Relaxed structures from a DFT study of interstitial H in amorphous In-Ga-Zn oxide (In:Ga:Zn = 1:4:1)

They can include metastable forms and reference structures, such as a clean host or a free molecule. Learned potentials proposed many of the starting structures, and made any amorphous part.

A periodic cell (Ga48HIn12O102Zn12, charge +1), relaxed in r2SCAN:
175
Lattice="12.8658 0 0 0 12.8658 0 0 0 12.8658" pbc="T T T"
O 10.274 1.553 0.116
O 4.73 6.354 0.06
Ga 9.75 6.663 0.334
O 12.514 3.519 0.4
O 7.402 1.803 0.452
Ga 8.78 0.544 0.611
O 1.754 6.91 0.599
In 6.646 7.118 0.608
Zn 8.058 9.971 0.557
Ga 7.994 3.785 0.711
O 4.189 0.51 0.773
Zn 4.689 4.534 0.764
O 11.513 6.952 0.841
Ga 4.199 11.35 0.79
O 9.645 4.754 0.878
O 0.113 9.266 0.9
O 2.302 11.62 1.111
Ga 5.718 1.516 1.28
Ga 11.545 2.203 1.299
Zn 12.081 5.161 1.254
In 2.013 0.874 1.439
O 6.723 5.125 1.437
O 6.531 9.038 1.395
O 12.776 0.908 1.779
O 3.084 4.492 1.871
O 9.327 9.955 2.022
Ga 1.965 5.903 2.105
O 9.045 6.942 2.148
O 5.326 3.02 2.257
O 9.252 0.288 2.41
O 8.127 3.294 2.619
Ga 12.52 9.536 2.605
O 4.526 10.803 2.595
O 6.37 0.439 2.703
O 11.765 11.276 2.693
O 10.994 3.049 2.826
O 0.377 5.334 2.787
Ga 9.918 11.485 2.765
O 2.383 2.105 3.045
In 9.463 4.944 3.009
Ga 9.584 8.427 3.021
Ga 5.782 9.412 3.005
O 2.898 7.171 3.119
Zn 2.601 10.883 3.063
Ga 3.755 3.372 3.252
Ga 6.513 4.25 3.267
Ga 12.795 12.666 3.258
O 1.269 9.632 3.456
O 1.706 12.543 3.622
O 5.728 7.683 3.706
O 11.261 8.722 3.703
In 8.037 1.472 3.8
O 4.839 4.811 3.999
Ga 5.668 12.232 4.027
Ga 4.324 6.52 4.088
O 6.561 10.606 4.239
O 7.634 5.482 4.289
Ga 2.028 8.229 4.428
O 8.365 8.617 4.421
Ga 11.301 2.276 4.452
Ga 2.754 0.971 4.552
O 10.611 5.527 4.562
O 9.494 11.391 4.588
O 11.828 0.474 4.657
O 4.154 2.198 4.741
In 12.751 5.474 4.825
O 0.412 7.502 4.835
O 6.861 3.032 4.879
Ga 7.288 7.194 4.93
O 4.024 12.351 4.946
O 3.352 9.353 5.148
O 9.631 1.955 5.174
Ga 8.131 10.263 5.222
O 6.701 0.41 5.317
O 12.411 3.345 5.415
Ga 11.999 8.781 5.515
Ga 11.003 11.901 5.574
Ga 5.64 1.96 5.745
O 3.434 6.865 5.678
O 12.309 10.645 5.71
O 1.687 4.869 5.93
O 1.855 1.512 6.15
Zn 7.566 4.385 6.07
Ga 3.5 10.972 6.087
Ga 10.085 5.689 6.348
O 6.16 7.584 6.335
Ga 1.095 3.208 6.398
O 8.624 6.816 6.493
H 9.701 8.206 6.538
Ga 4.461 8.314 6.494
O 10.374 8.925 6.564
O 1.812 11.524 6.617
O 11.791 6.115 6.79
Ga 9.713 2.373 6.994
O 9.299 4.157 6.994
O 8.044 10.732 6.983
Zn 7.686 12.687 6.966
O 0.349 8.639 7.065
O 4.766 10.107 7.081
Ga 2.69 5.969 7.207
O 10.281 12.297 7.202
Ga 1.897 0.301 7.529
O 5.178 2.297 7.463
O 6.487 5.095 7.478
Ga 0.568 10.398 7.456
O 8.266 1.514 7.661
Ga 7.239 6.857 7.833
O 11.262 1.932 7.909
O 3.516 4.502 8.045
Ga 12.701 7.146 7.982
O 3.707 7.567 8.029
Zn 9.942 10.291 7.966
O 0.935 3.211 8.257
O 6.292 12.539 8.321
O 3.504 12.636 8.284
Ga 5.328 4.017 8.369
In 6.32 10.432 8.433
Ga 11.497 0.02 8.456
O 1.364 6.303 8.547
O 11.987 10.844 8.546
O 7.155 8.558 8.627
O 0.51 0.284 8.708
Ga 4.995 0.953 8.847
Ga 12.095 3.178 9
O 1.913 10.052 8.963
Ga 2.513 3.517 9.236
O 11.203 4.702 9.434
O 11.68 7.69 9.42
Ga 3.055 8.609 9.361
Ga 7.954 1.636 9.453
O 8.079 6.391 9.46
Ga 3.118 11.389 9.615
O 3.498 2.054 9.666
O 6.334 2.485 9.674
O 4.343 9.991 9.894
O 9.312 2.758 10
O 9.791 9.917 10.022
O 5.219 4.802 10.115
O 10.933 0.071 10.217
In 8.991 4.759 10.216
In 11.982 9.686 10.301
Zn 1.691 6.153 10.53
Ga 11.554 6.183 10.482
In 8.129 8.333 10.463
O 6.933 10.459 10.528
O 5.092 0.125 10.618
O 8.106 0.257 10.633
O 12.47 2.316 10.666
O 3.166 7.391 10.755
In 0.401 0.22 10.855
O 1.955 4.191 10.856
Zn 4.956 6.508 10.861
Zn 9.514 11.685 10.883
Zn 10.515 1.777 11.1
O 2.38 12.175 11.095
Ga 6.023 3.525 11.171
Ga 6.644 12.172 11.216
O 0.69 8.721 11.324
O 9.979 6.205 11.39
O 6.082 8.031 11.42
Ga 5.315 9.722 11.511
In 3.654 1.255 11.609
O 0.091 6.033 11.6
O 12.6 11.308 11.615
O 7.584 4.247 11.812
Ga 0.755 3.256 11.862
O 1.651 1.625 12.321
O 4.902 2.863 12.457
In 1.413 10.401 12.482
O 8.498 8.048 12.585
O 5.752 11.239 12.638
O 3.653 9.673 12.657
O 8.627 11.724 12.709
Ga 0.163 7.615 12.8
Zn 3.333 7.734 12.796

A periodic cell (Ga48HIn12O102Zn12, charge +1), relaxed in HSE06:
175
Lattice="12.8658 0 0 0 12.8658 0 0 0 12.8658" pbc="T T T"
O 4.731 6.357 0.042
O 10.281 1.552 0.126
Ga 9.757 6.658 0.347
O 12.512 3.52 0.385
O 7.408 1.804 0.48
Ga 8.789 0.541 0.614
O 1.753 6.938 0.624
In 6.635 7.125 0.581
Zn 8.087 9.958 0.569
Ga 7.981 3.793 0.718
O 4.211 0.505 0.754
Zn 4.682 4.537 0.759
O 11.523 6.952 0.829
Ga 4.215 11.342 0.766
O 9.624 4.759 0.891
O 0.106 9.287 0.901
O 2.314 11.627 1.086
Zn 12.116 5.171 1.246
Ga 5.725 1.509 1.294
Ga 11.552 2.209 1.3
In 2.021 0.863 1.424
O 6.722 5.148 1.433
O 6.543 9.024 1.396
O 12.79 0.921 1.775
O 3.083 4.5 1.876
Ga 1.974 5.913 2.113
O 9.329 9.949 2.053
O 5.332 3.027 2.244
O 9.086 6.948 2.166
O 9.228 0.292 2.425
O 8.121 3.317 2.63
Ga 12.514 9.556 2.605
O 4.521 10.781 2.566
O 6.361 0.459 2.735
O 11.758 11.292 2.695
O 10.989 3.033 2.826
O 0.387 5.345 2.794
Ga 9.911 11.495 2.76
O 2.428 2.078 3.014
In 9.456 4.96 3.008
Ga 9.596 8.43 3.048
Ga 5.785 9.418 2.994
Zn 2.597 10.891 3.03
O 2.897 7.166 3.143
Ga 3.767 3.369 3.238
Ga 12.792 12.683 3.249
Ga 6.513 4.27 3.26
O 1.272 9.633 3.438
O 1.701 12.546 3.607
O 5.716 7.707 3.728
O 11.278 8.726 3.711
In 8.031 1.494 3.8
O 4.84 4.818 3.976
Ga 4.328 6.524 4.1
Ga 5.678 12.245 4.053
O 6.566 10.619 4.222
O 7.626 5.502 4.287
Ga 2.016 8.239 4.416
O 8.366 8.623 4.435
Ga 2.757 0.965 4.538
Ga 11.287 2.274 4.455
O 11.824 0.475 4.65
O 10.614 5.504 4.557
O 9.505 11.384 4.585
O 4.142 2.207 4.747
In 12.749 5.477 4.825
O 6.856 3.043 4.876
Ga 7.28 7.209 4.937
O 0.419 7.503 4.858
O 4.017 12.334 4.93
O 9.622 1.942 5.182
O 3.333 9.328 5.176
Ga 8.132 10.277 5.214
O 6.686 0.432 5.337
O 12.409 3.341 5.402
Ga 12.005 8.787 5.525
Ga 11.013 11.894 5.564
Ga 5.632 1.986 5.741
O 3.464 6.834 5.697
O 12.315 10.642 5.719
O 1.669 4.864 5.931
O 1.847 1.505 6.13
Zn 7.563 4.405 6.061
Ga 3.496 10.957 6.08
Ga 10.086 5.677 6.337
Ga 1.083 3.2 6.386
O 6.167 7.588 6.35
O 8.634 6.809 6.49
H 9.708 8.202 6.538
Ga 4.46 8.301 6.502
O 10.375 8.919 6.565
O 1.815 11.509 6.618
O 11.782 6.113 6.786
Ga 9.701 2.366 7
O 9.297 4.147 6.971
O 8.03 10.742 6.972
Zn 7.652 12.696 6.987
O 0.333 8.639 7.084
O 4.774 10.104 7.066
Ga 2.672 5.968 7.202
O 10.3 12.276 7.194
Ga 1.883 0.291 7.506
O 5.2 2.323 7.469
O 6.493 5.105 7.481
Ga 0.574 10.392 7.476
O 8.295 1.484 7.713
Ga 7.265 6.854 7.835
O 11.249 1.936 7.917
O 3.501 4.511 8.049
Ga 12.686 7.139 7.983
O 3.678 7.583 8.028
Zn 9.96 10.287 7.968
O 0.934 3.191 8.244
Ga 5.309 4.046 8.349
O 3.488 12.663 8.275
In 6.328 10.41 8.408
O 6.281 12.525 8.36
Ga 11.482 0.023 8.452
O 1.347 6.29 8.534
O 7.173 8.549 8.63
O 11.992 10.832 8.562
O 0.494 0.277 8.681
Ga 4.988 0.97 8.845
Ga 12.102 3.165 9.004
O 1.927 10.074 8.963
Ga 2.5 3.512 9.227
O 11.689 7.677 9.436
Ga 3.056 8.631 9.361
Ga 7.966 1.621 9.498
O 11.221 4.681 9.463
O 8.114 6.389 9.462
Ga 3.138 11.418 9.617
O 3.506 2.074 9.672
O 6.328 2.42 9.707
O 4.34 10 9.888
O 9.301 2.763 10.042
O 9.793 9.904 10.035
O 5.247 4.797 10.095
O 10.913 0.069 10.205
In 8.993 4.759 10.251
In 11.973 9.681 10.306
Zn 1.683 6.154 10.51
Ga 11.56 6.173 10.496
In 8.133 8.325 10.46
O 6.922 10.453 10.497
O 5.011 0.086 10.593
O 8.079 0.243 10.69
O 12.489 2.284 10.663
O 3.16 7.396 10.739
In 0.396 0.199 10.818
O 1.925 4.185 10.837
Zn 4.944 6.502 10.851
Zn 9.522 11.672 10.927
Zn 10.529 1.769 11.111
O 2.349 12.18 11.08
Ga 6.581 12.163 11.134
Ga 6.022 3.512 11.157
O 0.682 8.75 11.335
O 9.994 6.179 11.41
O 6.086 8.029 11.408
Ga 5.317 9.715 11.496
In 3.654 1.277 11.61
O 0.103 6.063 11.604
O 12.584 11.317 11.605
O 7.572 4.235 11.815
Ga 0.762 3.231 11.862
O 1.675 1.631 12.33
O 4.894 2.875 12.441
In 1.39 10.424 12.477
O 8.492 8.021 12.579
O 3.662 9.68 12.638
O 5.767 11.238 12.607
Ga 0.169 7.635 12.805
Zn 3.326 7.738 12.776
O 8.737 11.702 12.766

A periodic cell (Ga48In12O102Zn12), relaxed in r2SCAN:
174
Lattice="12.8658 0 0 0 12.8658 0 0 0 12.8658" pbc="T T T"
O 10.291 1.538 0.119
O 4.711 6.34 0.052
O 12.519 3.531 0.401
Ga 9.74 6.708 0.361
O 7.405 1.883 0.472
Ga 8.754 0.608 0.628
O 1.738 6.863 0.594
In 6.604 7.112 0.599
Zn 7.955 10.005 0.611
O 4.205 0.487 0.774
Ga 7.985 3.849 0.757
Zn 4.686 4.536 0.8
O 11.515 6.973 0.826
Ga 4.156 11.312 0.769
O 9.646 4.805 0.873
O 0.207 9.246 0.928
O 2.268 11.639 1.097
Zn 12.09 5.184 1.246
Ga 5.701 1.563 1.273
Ga 11.546 2.225 1.307
In 2.031 0.89 1.447
O 6.451 9.009 1.431
O 6.704 5.163 1.49
O 12.799 0.966 1.821
O 3.109 4.522 1.942
O 9.256 10.006 2.047
Ga 1.957 5.915 2.136
O 9.089 6.957 2.199
O 5.346 3.06 2.282
O 9.265 0.326 2.404
Ga 12.537 9.552 2.596
O 4.405 10.734 2.553
O 11.79 11.305 2.615
O 6.373 0.498 2.711
O 8.153 3.358 2.652
Ga 9.956 11.526 2.736
O 10.99 3.073 2.833
O 0.377 5.301 2.787
Ga 9.565 8.463 3.049
Ga 5.648 9.403 3.002
O 2.446 2.097 3.069
In 9.505 4.994 3.063
O 2.884 7.204 3.146
Zn 2.536 10.884 3.056
Ga 3.791 3.379 3.307
Ga 6.529 4.293 3.323
Ga 12.8 12.682 3.267
O 1.219 9.661 3.568
O 1.709 12.563 3.645
O 11.25 8.793 3.669
In 8.073 1.53 3.822
O 5.673 7.732 3.832
O 4.845 4.827 4.068
Ga 4.284 6.521 4.129
O 6.48 10.664 4.129
Ga 5.692 12.346 4.078
O 7.632 5.546 4.301
Ga 11.316 2.259 4.449
Ga 2.012 8.233 4.504
O 8.354 8.645 4.474
O 9.483 11.435 4.539
O 11.783 0.438 4.644
Ga 2.798 0.972 4.582
O 10.66 5.659 4.583
O 4.251 2.152 4.748
In 12.783 5.399 4.847
O 0.398 7.438 4.777
O 6.906 3.082 4.924
Ga 7.246 7.226 5.006
Ga 8.039 10.381 5.033
O 4.046 12.346 4.971
O 9.647 2.059 5.185
O 3.344 9.364 5.213
O 6.814 0.417 5.341
O 12.514 3.272 5.347
Ga 12.018 8.713 5.467
Ga 10.934 11.901 5.634
O 3.388 6.888 5.716
Ga 5.735 1.967 5.798
O 12.165 10.585 5.781
O 1.774 4.819 5.917
Zn 7.703 4.452 6.096
Ga 3.519 10.988 6.145
O 1.924 1.51 6.189
Ga 1.128 3.193 6.434
Ga 10.217 6.035 6.379
O 6.127 7.593 6.458
O 10.648 8.067 6.518
Ga 4.431 8.327 6.537
O 8.468 6.766 6.563
O 1.795 11.517 6.622
O 8.066 10.614 6.826
O 11.99 5.782 6.916
Ga 9.754 2.53 7.009
O 9.435 4.336 6.963
O 0.506 8.627 6.978
Zn 8.002 12.7 7.028
O 4.825 10.111 7.101
O 10.189 12.56 7.135
Ga 2.715 5.924 7.236
Zn 9.098 8.832 7.244
Ga 0.526 10.382 7.445
O 5.176 2.227 7.495
O 6.464 5.003 7.49
Ga 1.919 0.281 7.555
O 8.247 1.692 7.633
Ga 7.137 6.744 7.914
Ga 12.723 7.155 7.882
O 11.25 2.011 7.96
O 3.531 4.45 8.066
O 3.821 7.515 8.093
O 6.418 12.525 8.218
O 0.942 3.273 8.286
O 3.556 12.565 8.256
Ga 5.337 3.93 8.421
In 6.435 10.436 8.399
Ga 11.462 12.847 8.444
O 7.625 8.63 8.527
O 1.428 6.401 8.552
O 12.055 10.94 8.58
O 0.508 0.374 8.687
Ga 5.068 0.859 8.835
O 1.925 10.005 8.949
Ga 12.095 3.246 9.018
Ga 2.535 3.474 9.271
O 11.698 7.717 9.326
Ga 7.979 1.666 9.438
Ga 3.016 8.539 9.358
O 11.145 4.707 9.567
O 7.832 6.356 9.599
Ga 3.129 11.319 9.586
O 3.499 1.982 9.661
O 6.352 2.505 9.699
O 4.35 9.931 9.86
O 9.265 2.794 10.11
O 10.951 0.083 10.222
O 5.153 4.748 10.156
In 8.973 4.803 10.282
In 11.93 9.715 10.289
O 8.164 0.202 10.507
Zn 1.665 6.124 10.52
Ga 11.532 6.274 10.453
O 6.939 10.421 10.498
O 5.219 0.114 10.62
In 8.234 8.322 10.574
O 9.853 9.798 10.632
O 12.484 2.332 10.673
In 0.419 0.227 10.812
Zn 4.952 6.483 10.848
O 3.148 7.355 10.773
O 1.965 4.181 10.876
Zn 9.552 11.67 10.861
O 2.43 12.172 11.049
Zn 10.541 1.787 11.092
Ga 6.027 3.52 11.213
O 9.918 6.408 11.334
O 0.65 8.732 11.308
Ga 6.764 12.123 11.295
O 6.081 8.017 11.367
Ga 5.295 9.697 11.465
In 3.692 1.179 11.591
O 0.055 6.054 11.577
O 12.631 11.347 11.622
Ga 0.77 3.233 11.875
O 7.546 4.324 11.866
O 1.683 1.613 12.321
In 1.415 10.4 12.448
O 4.908 2.83 12.495
O 3.59 9.652 12.621
O 5.701 11.168 12.615
O 8.416 8.032 12.709
O 8.364 11.825 12.705
Ga 0.167 7.622 12.782
Zn 3.302 7.713 12.785

A periodic cell (Ga48In12O102Zn12), relaxed in HSE06:
174
Lattice="12.8658 0 0 0 12.8658 0 0 0 12.8658" pbc="T T T"
O 10.298 1.517 0.125
O 4.715 6.355 0.053
O 12.515 3.524 0.387
Ga 9.749 6.7 0.371
O 7.409 1.887 0.493
Ga 8.751 0.608 0.632
O 1.735 6.894 0.627
In 6.603 7.117 0.586
Zn 7.971 10 0.617
O 4.221 0.484 0.757
Ga 7.975 3.858 0.767
Zn 4.68 4.543 0.8
O 11.524 6.958 0.826
Ga 4.157 11.304 0.753
O 9.628 4.811 0.896
O 0.183 9.261 0.929
O 2.272 11.65 1.079
Ga 5.703 1.564 1.278
Ga 11.553 2.217 1.301
Zn 12.112 5.176 1.256
In 2.04 0.887 1.428
O 6.47 8.996 1.439
O 6.703 5.18 1.489
O 12.816 0.966 1.809
O 3.105 4.521 1.942
Ga 1.965 5.917 2.147
O 9.264 10.011 2.056
O 9.11 6.973 2.205
O 5.351 3.067 2.276
O 9.237 0.32 2.41
O 4.394 10.699 2.525
Ga 12.529 9.566 2.601
O 11.787 11.317 2.62
O 6.364 0.519 2.73
O 8.147 3.376 2.665
Ga 9.955 11.534 2.741
O 10.989 3.051 2.824
O 0.389 5.302 2.8
O 2.481 2.07 3.043
Ga 5.654 9.405 2.996
Zn 2.532 10.893 3.032
In 9.483 5.018 3.064
Ga 9.569 8.474 3.062
O 2.884 7.189 3.172
Ga 3.799 3.373 3.295
Ga 6.526 4.305 3.322
Ga 12.804 12.695 3.257
O 1.226 9.656 3.545
O 1.706 12.561 3.643
O 11.254 8.801 3.676
In 8.067 1.552 3.821
O 5.662 7.751 3.854
O 4.841 4.83 4.049
Ga 4.289 6.522 4.15
O 6.483 10.68 4.113
Ga 5.704 12.362 4.096
O 7.619 5.562 4.298
Ga 11.307 2.26 4.443
Ga 2.001 8.238 4.49
O 8.346 8.653 4.477
O 9.492 11.425 4.54
O 11.781 0.44 4.63
Ga 2.802 0.964 4.57
O 10.66 5.645 4.572
O 4.245 2.153 4.75
O 0.4 7.442 4.795
O 6.9 3.092 4.925
In 12.781 5.402 4.851
Ga 7.238 7.238 5.015
Ga 8.036 10.39 5.024
O 4.045 12.329 4.958
O 9.643 2.045 5.184
O 3.325 9.335 5.24
O 6.812 0.438 5.345
O 12.508 3.27 5.338
Ga 12.014 8.713 5.481
Ga 10.945 11.902 5.625
O 3.414 6.858 5.74
Ga 5.728 1.985 5.796
O 12.168 10.583 5.79
O 1.76 4.807 5.921
Zn 7.695 4.465 6.098
Ga 3.517 10.969 6.133
O 1.916 1.5 6.17
Ga 1.116 3.18 6.423
Ga 10.214 6.03 6.364
O 6.13 7.591 6.475
O 10.635 8.066 6.508
O 8.467 6.759 6.554
Ga 4.428 8.311 6.554
O 1.803 11.499 6.629
O 8.056 10.614 6.815
O 9.438 4.33 6.935
O 11.98 5.792 6.901
Ga 9.755 2.529 7.006
O 0.482 8.623 6.997
Zn 7.992 12.709 7.036
O 4.822 10.105 7.097
O 10.204 12.549 7.127
Ga 2.707 5.907 7.234
Zn 9.094 8.839 7.242
Ga 1.909 0.272 7.533
O 5.192 2.235 7.499
O 6.474 5.008 7.511
Ga 0.525 10.374 7.457
O 8.268 1.685 7.658
Ga 7.159 6.741 7.919
Ga 12.715 7.144 7.888
O 11.243 2.01 7.965
O 3.534 4.449 8.075
O 3.796 7.526 8.104
O 6.404 12.516 8.215
O 0.946 3.241 8.276
O 3.54 12.584 8.26
Ga 5.34 3.935 8.43
In 6.435 10.435 8.38
Ga 11.454 12.833 8.445
O 1.414 6.37 8.538
O 7.625 8.634 8.527
O 12.056 10.926 8.593
O 0.499 0.354 8.667
Ga 5.064 0.86 8.829
Ga 12.104 3.227 9.023
O 1.924 10.013 8.955
Ga 2.532 3.464 9.261
O 11.708 7.701 9.341
Ga 3.021 8.56 9.366
Ga 7.987 1.682 9.457
O 11.171 4.69 9.582
O 7.886 6.368 9.595
Ga 3.12 11.333 9.582
O 3.52 1.998 9.669
O 6.362 2.517 9.701
O 4.338 9.947 9.859
O 9.267 2.805 10.138
O 10.941 0.073 10.215
O 5.171 4.761 10.157
In 8.984 4.806 10.316
In 11.919 9.708 10.293
O 8.153 0.206 10.509
Zn 1.664 6.118 10.5
Ga 11.547 6.258 10.465
O 6.928 10.425 10.473
O 5.218 0.126 10.614
In 8.224 8.331 10.569
O 9.849 9.789 10.636
O 12.501 2.299 10.672
In 0.427 0.215 10.784
O 3.135 7.364 10.77
O 1.944 4.171 10.855
Zn 4.935 6.491 10.853
Zn 9.545 11.668 10.875
O 2.424 12.198 11.033
Zn 10.547 1.772 11.096
Ga 6.029 3.526 11.211
O 0.628 8.752 11.325
Ga 6.753 12.12 11.272
O 9.946 6.37 11.359
O 6.079 8.028 11.361
Ga 5.289 9.702 11.45
In 3.704 1.189 11.587
O 0.075 6.074 11.583
O 12.638 11.357 11.608
Ga 0.777 3.213 11.873
O 7.545 4.319 11.874
O 1.712 1.624 12.327
O 4.913 2.838 12.49
In 1.392 10.407 12.459
O 3.576 9.665 12.605
O 5.699 11.162 12.595
O 8.413 8.004 12.693
O 8.366 11.827 12.705
Ga 0.166 7.629 12.791
Zn 3.294 7.721 12.778

A periodic cell (Ga48HIn12O102Zn12, charge +1), relaxed in r2SCAN:
175
Lattice="12.8658 0 0 0 12.8658 0 0 0 12.8658" pbc="T T T"
O 10.279 1.538 0.107
O 4.714 6.34 0.05
Ga 9.731 6.675 0.346
O 7.394 1.818 0.442
O 12.528 3.526 0.401
Ga 8.769 0.563 0.607
O 1.736 6.891 0.59
In 6.61 7.102 0.619
Zn 7.941 10.02 0.607
Ga 7.97 3.8 0.719
O 4.196 0.48 0.777
Zn 4.678 4.52 0.77
O 9.623 4.772 0.848
O 11.502 6.948 0.821
Ga 4.189 11.317 0.797
O 0.131 9.252 0.902
O 2.293 11.614 1.11
Ga 5.71 1.514 1.277
Ga 11.552 2.204 1.283
Zn 12.083 5.165 1.253
In 2.021 0.87 1.438
O 6.476 8.999 1.445
O 6.702 5.131 1.465
O 12.783 0.913 1.765
O 3.088 4.499 1.892
O 9.275 9.979 2.015
Ga 1.962 5.906 2.107
O 9.063 6.933 2.174
O 5.328 3.016 2.26
O 9.246 0.283 2.392
O 8.13 3.302 2.615
Ga 12.516 9.539 2.596
O 4.49 10.771 2.603
O 11.765 11.279 2.641
O 6.37 0.432 2.698
O 11 3.071 2.798
O 0.374 5.34 2.784
Ga 9.926 11.49 2.765
O 2.389 2.099 3.049
In 9.473 4.94 3.011
Ga 9.557 8.446 3.017
Ga 5.731 9.392 3.049
Zn 2.583 10.898 3.069
O 2.879 7.17 3.151
Ga 12.786 12.666 3.242
Ga 3.761 3.358 3.262
Ga 6.513 4.247 3.289
O 1.25 9.65 3.476
O 1.696 12.55 3.627
O 11.238 8.751 3.692
In 8.04 1.472 3.797
O 5.702 7.687 3.81
O 4.833 4.795 4.015
Ga 5.674 12.25 4.046
Ga 4.301 6.495 4.105
O 6.542 10.608 4.234
O 7.635 5.478 4.306
Ga 11.31 2.288 4.425
Ga 2.004 8.249 4.442
O 8.357 8.61 4.439
O 11.798 0.478 4.608
Ga 2.753 0.964 4.565
O 10.635 5.511 4.561
O 9.491 11.392 4.575
O 4.177 2.163 4.735
In 12.775 5.466 4.825
O 0.389 7.509 4.829
O 6.86 3.024 4.876
Ga 7.291 7.179 4.966
O 4.024 12.33 4.954
O 9.631 2.006 5.138
O 3.335 9.329 5.204
Ga 8.118 10.281 5.19
O 6.727 0.404 5.319
O 12.439 3.334 5.393
Ga 11.973 8.809 5.501
Ga 10.966 11.938 5.605
O 3.486 6.836 5.723
O 12.268 10.673 5.698
Ga 5.656 1.945 5.762
O 1.706 4.865 5.933
Zn 7.612 4.331 6.091
Ga 3.521 10.962 6.12
O 1.875 1.521 6.17
Ga 1.095 3.21 6.42
Ga 10.135 5.616 6.352
O 6.238 7.636 6.436
H 9.71 8.082 6.403
O 8.672 6.754 6.5
Ga 4.486 8.289 6.519
O 10.347 8.822 6.558
O 1.823 11.531 6.616
O 11.838 6.039 6.816
O 8.056 10.761 6.946
Ga 9.758 2.299 6.984
O 9.339 4.109 7.002
O 0.324 8.668 7.037
Zn 7.769 12.716 6.985
O 4.817 10.084 7.081
O 10.256 12.61 7.111
Ga 2.715 5.943 7.221
Ga 0.534 10.433 7.415
Ga 1.922 0.304 7.546
O 5.173 2.278 7.473
O 6.509 5.079 7.466
O 8.211 1.604 7.636
Ga 7.318 6.843 7.841
O 11.286 1.987 7.96
O 3.526 4.474 8.046
Ga 12.712 7.162 7.95
O 3.787 7.537 8.073
Zn 9.444 9.7 8.095
O 0.939 3.278 8.279
O 6.302 12.527 8.27
O 3.53 12.599 8.284
Ga 11.498 0.003 8.439
Ga 5.349 4.003 8.366
In 6.357 10.434 8.435
O 1.4 6.38 8.54
O 7.654 8.688 8.539
O 12.002 10.93 8.515
O 0.531 0.335 8.71
Ga 5.027 0.922 8.86
O 1.9 10.019 8.944
Ga 12.095 3.235 9.026
Ga 2.537 3.495 9.255
Ga 7.959 1.659 9.439
O 11.663 7.725 9.364
Ga 3.025 8.57 9.353
O 11.151 4.733 9.478
O 7.884 6.359 9.546
Ga 3.101 11.347 9.595
O 3.491 2.005 9.669
O 6.333 2.489 9.679
O 4.337 9.959 9.867
O 9.28 2.777 10.062
O 5.17 4.766 10.119
O 9.807 9.874 10.097
O 10.96 0.083 10.216
In 8.961 4.777 10.25
In 12.004 9.734 10.239
O 8.134 0.209 10.517
Zn 1.67 6.137 10.525
Ga 11.515 6.249 10.464
O 6.915 10.425 10.518
O 5.178 0.122 10.65
In 8.137 8.279 10.565
O 12.475 2.343 10.677
In 0.413 0.233 10.838
Zn 4.937 6.481 10.844
O 3.146 7.373 10.761
Zn 9.536 11.694 10.814
O 1.967 4.193 10.866
Zn 10.531 1.782 11.088
O 2.402 12.155 11.081
Ga 6 3.514 11.18
O 9.908 6.345 11.341
O 0.667 8.73 11.306
Ga 6.726 12.138 11.279
O 6.061 8.018 11.376
Ga 5.284 9.71 11.489
In 3.674 1.199 11.606
O 0.054 6.054 11.57
O 12.612 11.322 11.601
O 7.54 4.283 11.831
Ga 0.775 3.245 11.87
O 1.666 1.61 12.313
O 4.89 2.841 12.47
In 1.407 10.4 12.471
O 3.626 9.658 12.642
O 8.437 8.049 12.666
O 5.748 11.176 12.654
O 8.468 11.77 12.653
Ga 0.152 7.619 12.781
Zn 3.312 7.718 12.782
